Relaxed structures: La2Ir3RhSi4

In La2Ir3RhSi4, one Si atom in 12 (next to 4 Ir and 1 Si) was replaced by Al, As or In. All runs used one cell of 30 atoms, in which the atoms and the lattice relaxed.

La2Ir3RhSi4 (C222), relaxed in r2SCAN:
{"group": "C222", "cell": {"a": 5.827, "b": 5.829, "c": 10.397}, "sites": [["Ir", "2b", 0, 0.5, 0], ["Ir", "2c", 0, 0.5, 0.5], ["Ir", "2d", 0, 0, 0.5], ["La", "4k", 0.25, 0.25, 0.2505], ["Rh", "2a", 0, 0, 0], ["Si", "4k", 0.25, 0.25, 0.6203], ["Si", "4k", 0.25, 0.25, 0.8803]]}

La2Ir3RhSi4 (C222), relaxed in PBEsol:
{"group": "C222", "cell": {"a": 5.788, "b": 5.79, "c": 10.273}, "sites": [["Ir", "2b", 0, 0.5, 0], ["Ir", "2c", 0, 0.5, 0.5], ["Ir", "2d", 0, 0, 0.5], ["La", "4k", 0.25, 0.25, 0.2504], ["Rh", "2a", 0, 0, 0], ["Si", "4k", 0.25, 0.25, 0.6233], ["Si", "4k", 0.25, 0.25, 0.8777]]}

La2Ir3RhSi4 (C222), relaxed in r2SCAN+D3(BJ):
{"group": "C222", "cell": {"a": 5.807, "b": 5.809, "c": 10.3}, "sites": [["Ir", "2b", 0, 0.5, 0], ["Ir", "2c", 0, 0.5, 0.5], ["Ir", "2d", 0, 0, 0.5], ["La", "4k", 0.25, 0.25, 0.2504], ["Rh", "2a", 0, 0, 0], ["Si", "4k", 0.25, 0.25, 0.6217], ["Si", "4k", 0.25, 0.25, 0.879]]}

La2Ir3RhSi4 (started in C222), relaxed in HSE06:
{"group": "P-4m2", "cell": {"a": 4.1, "c": 10.365}, "sites": [["Ir", "1b", 0.5, 0.5, 0], ["Ir", "1c", 0.5, 0.5, 0.5], ["Ir", "1d", 0, 0, 0.5], ["La", "2g", 0, 0.5, 0.7493], ["Rh", "1a", 0, 0, 0], ["Si", "2g", 0, 0.5, 0.1195], ["Si", "2g", 0, 0.5, 0.3795]]}

Al substituting for Si (next to 4 Ir and 1 Si) in La2Ir3RhSi4 (C222), 1 in 12, relaxed in r2SCAN:
30
Lattice="4.1362 4.136 0 -4.1382 8.274 0 0 0 10.3811" pbc="T T T"
Rh -0.002 4.138 0.016
Ir -2.069 6.205 0.004
Ir 2.066 6.206 0.015
Rh -4.137 8.272 0.016
Rh -0.001 8.273 0.003
Ir -2.068 10.341 0.015
Si 2.068 4.136 1.249
Si -2.068 8.272 1.249
Si 2.066 8.274 1.249
La 0 2.068 2.62
La -0.005 6.209 2.598
La 0.002 10.337 2.598
Si 2.068 4.136 3.949
Si -2.066 8.271 3.946
Si 2.064 8.276 3.946
Ir -0.006 4.165 5.15
Ir -2.069 6.205 5.192
Ir 2.039 6.21 5.15
Ir -0.001 8.273 5.192
Ir -2.041 10.337 5.15
Ir 0.003 12.382 5.15
Si 0.008 6.196 6.425
Si -0.01 10.351 6.425
Al 0 2.068 6.456
La 2.068 4.136 7.79
La -2.057 8.262 7.784
La 2.055 8.284 7.784
Si 0.004 6.2 9.148
Si -0.006 10.347 9.148
Si 0 2.068 9.155

Al substituting for Si (next to 4 Ir and 1 Si) in La2Ir3RhSi4 (C222), 1 in 12, relaxed in PBEsol:
30
Lattice="4.107 4.1067 0 -4.1094 8.2158 0 0 0 10.2747" pbc="T T T"
Rh -0.002 4.111 0.017
Ir -2.055 6.162 0.002
Ir 2.048 6.162 0.016
Rh -4.108 8.212 0.017
Rh -0.002 8.215 0.001
Ir -2.052 10.268 0.016
Si 2.053 4.107 1.262
Si -2.053 8.213 1.26
Si 2.05 8.217 1.26
La 0 2.054 2.592
La -0.006 6.166 2.572
La 0.003 10.264 2.572
Si 2.053 4.107 3.878
Si -2.05 8.21 3.877
Si 2.047 8.22 3.877
Ir -0.006 4.136 5.095
Ir -2.055 6.162 5.141
Ir 2.024 6.166 5.095
Ir -0.002 8.215 5.142
Ir -2.027 10.264 5.095
Ir 0.003 12.294 5.095
Al 0 2.054 6.413
Si 0.008 6.152 6.39
Si -0.011 10.278 6.39
La 2.053 4.107 7.709
La -2.044 8.205 7.706
La 2.041 8.225 7.706
Si 0.003 6.156 9.026
Si -0.006 10.274 9.026
Si 0 2.054 9.052

Al substituting for Si (next to 4 Ir and 1 Si) in La2Ir3RhSi4 (C222), 1 in 12, relaxed in r2SCAN+D3(BJ):
30
Lattice="4.1212 4.1209 0 -4.1232 8.2438 0 0 0 10.2889" pbc="T T T"
Rh -0.002 4.124 0.016
Ir -2.062 6.183 0.003
Ir 2.057 6.183 0.015
Rh -4.122 8.241 0.016
Rh -0.001 8.243 0.002
Ir -2.059 10.303 0.015
Si 2.06 4.121 1.251
Si -2.06 8.242 1.25
Si 2.058 8.244 1.25
La 0 2.061 2.595
La -0.005 6.187 2.574
La 0.003 10.299 2.574
Si 2.06 4.121 3.9
Si -2.058 8.24 3.898
Si 2.056 8.246 3.898
Ir -0.006 4.15 5.105
Ir -2.062 6.183 5.147
Ir 2.031 6.187 5.104
Ir -0.001 8.243 5.147
Ir -2.034 10.299 5.104
Ir 0.003 12.336 5.105
Al 0 2.061 6.407
Si 0.007 6.174 6.383
Si -0.01 10.312 6.383
La 2.06 4.121 7.72
La -2.052 8.234 7.716
La 2.049 8.252 7.716
Si 0 2.061 9.068
Si 0.003 6.177 9.051
Si -0.006 10.309 9.051

Al substituting for Si (next to 4 Ir and 1 Si) in La2Ir3RhSi4 (C222), 1 in 12, relaxed in HSE06:
30
Lattice="4.1162 4.1159 0 -4.1171 8.2327 0 0 0 10.3446" pbc="T T T"
Rh -0.002 4.118 0.017
Ir -2.059 6.174 0.003
Ir 2.055 6.175 0.016
Rh -4.116 8.23 0.017
Rh -0.001 8.232 0.002
Ir -2.056 10.289 0.016
Si 2.058 4.116 1.248
Si -2.057 8.231 1.245
Si 2.056 8.234 1.245
La 0 2.058 2.611
La -0.005 6.18 2.59
La 0.004 10.285 2.59
Si 2.058 4.116 3.929
Si -2.056 8.23 3.93
Si 2.054 8.235 3.93
Ir -0.005 4.144 5.131
Ir 2.03 6.178 5.131
Ir -2.031 10.286 5.131
Ir 0.004 12.321 5.131
Ir -2.059 6.174 5.174
Ir -0.001 8.232 5.175
Al 0 2.058 6.438
Si 0.009 6.164 6.405
Si -0.011 10.3 6.405
La 2.058 4.116 7.762
La -2.046 8.221 7.756
La 2.045 8.243 7.756
Si 0 2.058 9.127
Si 0.004 6.169 9.114
Si -0.006 10.296 9.114

As substituting for Si (next to 4 Ir and 1 Si) in La2Ir3RhSi4 (C222), 1 in 12, relaxed in r2SCAN:
30
Lattice="4.1224 4.1229 0 -4.1233 8.2467 0 0 0 10.4266" pbc="T T T"
Rh -0.003 4.139 0.012
Ir 2.044 6.187 0.014
Ir -2.045 10.306 0.014
Rh 0.001 12.354 0.012
Si -2.05 8.234 1.242
Si 2.049 8.259 1.242
Si 2.061 4.123 1.25
La 0 2.062 2.6
La 0 6.183 2.623
La -0.002 10.309 2.623
Si 2.061 4.123 3.938
Si -2.051 8.236 3.952
Si 2.05 8.256 3.952
Ir 2.063 2.063 5.171
Ir 0.001 4.125 5.17
Ir 4.121 4.121 5.17
Ir -2.062 6.185 5.217
Ir 2.059 6.184 5.171
Ir -0.001 8.246 5.217
Si 0.004 6.18 6.455
Si -0.005 10.312 6.455
As 0 2.062 6.627
La 2.061 4.123 7.816
La -2.058 8.242 7.808
La 2.057 8.25 7.808
Si -0.003 6.187 9.151
Si 0.002 10.306 9.151
Si 0 2.062 9.288
Ir -2.062 6.185 10.41
Rh -0.001 8.246 10.412

As substituting for Si (next to 4 Ir and 1 Si) in La2Ir3RhSi4 (C222), 1 in 12, relaxed in PBEsol:
30
Lattice="4.0943 4.0951 0 -4.0963 8.1921 0 0 0 10.3022" pbc="T T T"
Rh -0.004 4.112 0.011
Ir 2.028 6.146 0.013
Ir -2.031 10.237 0.013
Rh 0.001 12.271 0.011
Si 2.047 4.095 1.257
Si -2.037 8.18 1.253
Si 2.034 8.203 1.253
La 0 2.048 2.566
La 0 6.142 2.59
La -0.003 10.241 2.59
Si 2.047 4.095 3.865
Si -2.039 8.183 3.876
Si 2.037 8.2 3.876
Ir 0 4.098 5.113
Ir 2.044 6.143 5.114
Ir -2.047 10.24 5.114
Ir -0.003 12.285 5.113
Ir -2.048 6.144 5.153
Ir -0.001 8.191 5.153
Si 0.002 6.14 6.414
Si -0.005 10.243 6.414
As 0 2.048 6.564
La 2.047 4.095 7.723
La -2.045 8.188 7.717
La 2.043 8.195 7.717
Si -0.004 6.147 9.012
Si 0.002 10.236 9.012
Si 0 2.048 9.148
Ir -2.048 6.144 10.288
Rh -0.001 8.191 10.289

As substituting for Si (next to 4 Ir and 1 Si) in La2Ir3RhSi4 (C222), 1 in 12, relaxed in r2SCAN+D3(BJ):
30
Lattice="4.1074 4.1082 0 -4.1088 8.2177 0 0 0 10.3269" pbc="T T T"
Rh -0.003 4.124 0.012
Ir 2.036 6.165 0.013
Ir -2.038 10.27 0.013
Rh 0.001 12.311 0.012
Si 2.053 4.108 1.249
Si -2.043 8.206 1.242
Si 2.041 8.229 1.242
La 0 2.054 2.573
La 0 6.162 2.596
La -0.002 10.273 2.596
Si 2.053 4.108 3.889
Si -2.045 8.208 3.902
Si 2.043 8.227 3.902
Ir 0 4.111 5.122
Ir 2.051 6.162 5.123
Ir -2.053 10.273 5.123
Ir -0.002 12.323 5.122
Ir -2.055 6.163 5.167
Ir -0.001 8.217 5.167
Si 0.003 6.159 6.411
Si -0.004 10.275 6.411
As 0 2.054 6.576
La 2.053 4.108 7.743
La -2.051 8.214 7.735
La 2.049 8.221 7.735
Si -0.003 6.165 9.048
Si 0.001 10.269 9.048
Si 0 2.054 9.183
Ir -2.055 6.163 10.311
Rh -0.001 8.217 10.313

As substituting for Si (next to 4 Ir and 1 Si) in La2Ir3RhSi4 (C222), 1 in 12, relaxed in HSE06:
30
Lattice="4.1006 4.1005 0 -4.0998 8.2002 0 0 0 10.4066" pbc="T T T"
Rh -0.002 4.113 0.01
Ir 2.036 6.153 0.012
Ir -2.035 10.249 0.012
Rh 0.003 12.288 0.01
Si 2.05 4.1 1.248
Si -2.039 8.189 1.242
Si 2.04 8.212 1.242
La 0 2.05 2.599
La 0.002 6.149 2.615
La -0.001 10.252 2.615
Si 2.05 4.1 3.924
Si -2.04 8.191 3.938
Si 2.041 8.21 3.938
Ir 2.051 2.051 5.167
Ir 0.001 4.101 5.167
Ir 4.1 4.1 5.167
Ir 2.05 6.149 5.167
Ir -2.05 6.15 5.205
Ir 0.001 8.201 5.205
Si 0.003 6.148 6.439
Si -0.001 10.253 6.439
As 0 2.05 6.596
La 2.05 4.1 7.802
La -2.044 8.194 7.793
La 2.046 8.207 7.793
Si -0.002 6.153 9.146
Si 0.004 10.248 9.146
Si 0 2.05 9.268
Ir -2.05 6.15 10.393
Rh 0.001 8.201 10.394

In substituting for Si (next to 4 Ir and 1 Si) in La2Ir3RhSi4 (C222), 1 in 12, relaxed in r2SCAN:
30
Lattice="4.15 4.1489 0 -4.1513 8.299 0 0 0 10.4675" pbc="T T T"
Rh -0.006 4.164 0.04
Ir -2.076 6.224 0
Ir 2.058 6.229 0.04
Rh -0.001 8.299 0
Ir -2.06 10.368 0.04
Rh 0.004 12.433 0.04
Si 2.075 4.149 1.269
Si -2.064 8.287 1.264
Si 2.062 8.31 1.264
La 0 2.075 2.631
La -0.009 6.233 2.613
La 0.007 10.364 2.613
Si 2.075 4.149 3.952
Si -2.062 8.285 3.963
Si 2.06 8.312 3.963
Ir -0.011 4.209 5.117
Ir 2.014 6.233 5.117
Ir -2.016 10.364 5.117
Ir 0.009 12.388 5.117
Ir -2.076 6.224 5.228
Ir -0.001 8.299 5.229
Si 0.017 6.205 6.436
Si -0.019 10.392 6.436
In 0 2.075 6.682
La 2.075 4.149 7.905
La -2.028 8.253 7.853
La 2.027 8.344 7.853
Si 0.007 6.215 9.233
Si -0.008 10.382 9.233
Si 0 2.075 9.361

In substituting for Si (next to 4 Ir and 1 Si) in La2Ir3RhSi4 (C222), 1 in 12, relaxed in PBEsol:
30
Lattice="4.1202 4.1192 0 -4.1221 8.2403 0 0 0 10.3527" pbc="T T T"
Rh -0.007 4.14 0.039
Ir 2.037 6.185 0.039
Ir -2.039 10.294 0.039
Rh 0.005 12.339 0.039
Si 2.06 4.12 1.276
Si -2.047 8.226 1.272
Si 2.045 8.253 1.272
La 0 2.06 2.601
La -0.011 6.19 2.585
La 0.008 10.29 2.585
Si 2.06 4.12 3.881
Si -2.044 8.223 3.892
Si 2.042 8.256 3.892
Ir -0.011 4.179 5.063
Ir 2 6.189 5.063
Ir -2.002 10.29 5.063
Ir 0.009 12.301 5.063
Ir -2.061 6.18 5.176
Ir -0.001 8.24 5.177
Si 0.017 6.161 6.406
Si -0.02 10.319 6.406
In 0 2.06 6.626
La 2.06 4.12 7.815
La -2.018 8.199 7.767
La 2.015 8.281 7.767
Si 0.005 6.172 9.093
Si -0.008 10.308 9.093
Si 0 2.06 9.256
Ir -2.061 6.18 10.346
Rh -0.001 8.24 10.346

In substituting for Si (next to 4 Ir and 1 Si) in La2Ir3RhSi4 (C222), 1 in 12, relaxed in r2SCAN+D3(BJ):
30
Lattice="4.1351 4.134 0 -4.1366 8.2693 0 0 0 10.3696" pbc="T T T"
Rh -0.006 4.152 0.039
Ir 2.048 6.207 0.039
Ir -2.05 10.331 0.039
Rh 0.005 12.386 0.039
Si 2.067 4.134 1.268
Si -2.056 8.257 1.263
Si 2.054 8.281 1.263
La 0 2.067 2.606
La -0.011 6.212 2.587
La 0.009 10.326 2.587
Si 2.067 4.134 3.903
Si -2.053 8.255 3.914
Si 2.052 8.283 3.914
Ir -0.011 4.195 5.071
Ir 2.005 6.211 5.072
Ir -2.007 10.327 5.072
Ir 0.009 12.342 5.071
Ir -2.069 6.202 5.182
Ir -0.001 8.269 5.183
Si 0.016 6.184 6.397
Si -0.018 10.354 6.397
In 0 2.067 6.626
La 2.067 4.134 7.828
La -2.025 8.228 7.78
La 2.023 8.31 7.78
Si 0.006 6.193 9.125
Si -0.008 10.345 9.125
Si 0 2.067 9.273
Ir -2.069 6.202 10.366
Rh -0.001 8.269 10.366

In substituting for Si (next to 4 Ir and 1 Si) in La2Ir3RhSi4 (C222), 1 in 12, relaxed in HSE06:
30
Lattice="4.1298 4.1286 0 -4.1306 8.258 0 0 0 10.4297" pbc="T T T"
Rh -0.006 4.143 0.04
Ir 2.048 6.198 0.04
Ir -2.049 10.318 0.04
Rh 0.005 12.372 0.04
Si 2.065 4.129 1.267
Si -2.052 8.246 1.26
Si 2.051 8.269 1.26
La 0 2.064 2.621
La -0.01 6.204 2.604
La 0.009 10.312 2.604
Si 2.065 4.129 3.934
Si -2.051 8.245 3.948
Si 2.05 8.271 3.948
Ir -0.01 4.187 5.099
Ir 2.006 6.202 5.099
Ir -2.007 10.313 5.099
Ir 0.009 12.329 5.099
Ir -2.065 6.193 5.208
Ir -0.001 8.258 5.209
Si 0.018 6.174 6.416
Si -0.019 10.342 6.416
In 0 2.064 6.662
La -2.018 8.213 7.824
La 2.017 8.303 7.824
La 2.065 4.129 7.879
Si 0.007 6.184 9.196
Si -0.008 10.331 9.196
Si 0 2.064 9.327
Ir -2.065 6.193 10.429
Rh -0.001 8.258 10.428
